Relaxed surfaces of Sc6Ti10C15 (Im-3m)

Miller indices refer to the conventional cell with roughly a = 8.9 Å. A slab's termination, or an adsorbate's site, needn't be the most stable one. Unless it was free, the lattice is the bulk crystal's, which may come from another functional.

A (100) slab (45 C, 18 Sc and 30 Ti atoms, net moment 2.2 μB), relaxed in r2SCAN with the first 31 atoms held:
93
Lattice="8.8877 0 0 0 8.8877 0 0 0 26.0907" pbc="T T F"
C 4.444 2.177 11.93
C 2.177 4.444 11.93
Sc 4.444 4.444 11.894
C 6.711 4.444 11.93
C 4.444 6.711 11.93
C 2.267 0 12.02
Ti 4.444 0 11.975
C 6.621 0 12.02
Ti 2.222 2.222 11.975
Ti 6.666 2.222 11.975
C 0 2.267 12.02
Ti 0 4.444 11.975
C 0 6.621 12.02
Ti 2.222 6.666 11.975
Ti 6.666 6.666 11.975
Sc 0 0 12.056
C 0 0 14.197
Ti 2.222 0 14.197
C 4.444 0 14.197
Ti 6.666 0 14.197
Sc 4.444 2.141 14.197
Ti 0 2.222 14.197
C 2.177 2.177 14.197
C 6.711 2.177 14.197
C 0 4.444 14.197
Sc 2.141 4.444 14.197
Sc 6.747 4.444 14.197
Ti 0 6.666 14.197
C 2.177 6.711 14.197
Sc 4.444 6.747 14.197
C 6.711 6.711 14.197
Sc 0 0 7.085
C 2.252 0 7.477
C 6.636 0 7.477
C 0 2.252 7.477
Sc 4.444 4.444 7.463
C 0 6.636 7.477
Ti 4.444 0 7.641
C 4.444 2.146 7.573
Ti 0 4.444 7.641
C 2.146 4.444 7.573
C 6.742 4.444 7.573
C 4.444 6.742 7.573
Ti 2.219 2.219 7.671
Ti 6.669 2.219 7.671
Ti 2.219 6.669 7.671
Ti 6.669 6.669 7.671
C 4.444 0 9.743
C 2.268 2.268 9.741
C 6.62 2.268 9.741
C 0 4.444 9.743
C 4.444 4.444 9.718
C 2.268 6.62 9.741
C 6.62 6.62 9.741
Sc 2.288 0 9.763
Sc 6.6 0 9.763
Ti 4.444 2.242 9.756
Sc 0 2.288 9.763
Ti 2.242 4.444 9.756
Ti 6.646 4.444 9.756
Sc 0 6.6 9.763
Ti 4.444 6.646 9.756
Sc 0 0 16.358
C 2.258 0 16.399
Ti 4.444 0 16.402
C 6.629 0 16.399
Ti 2.205 2.205 16.41
Ti 6.683 2.205 16.41
C 0 2.258 16.399
Ti 0 4.444 16.402
C 0 6.629 16.399
Ti 2.205 6.683 16.41
Ti 6.683 6.683 16.41
C 4.444 2.18 16.46
C 2.18 4.444 16.46
Sc 4.444 4.444 16.464
C 6.707 4.444 16.46
C 4.444 6.707 16.46
Ti 4.444 2.257 18.516
Ti 2.257 4.444 18.516
Ti 6.631 4.444 18.516
Ti 4.444 6.631 18.516
C 4.444 0 18.619
C 2.295 2.295 18.576
C 6.592 2.295 18.576
C 0 4.444 18.619
C 2.295 6.592 18.576
C 6.592 6.592 18.576
Sc 2.352 0 18.673
Sc 6.536 0 18.673
Sc 0 2.352 18.673
C 4.444 4.444 18.69
Sc 0 6.536 18.673
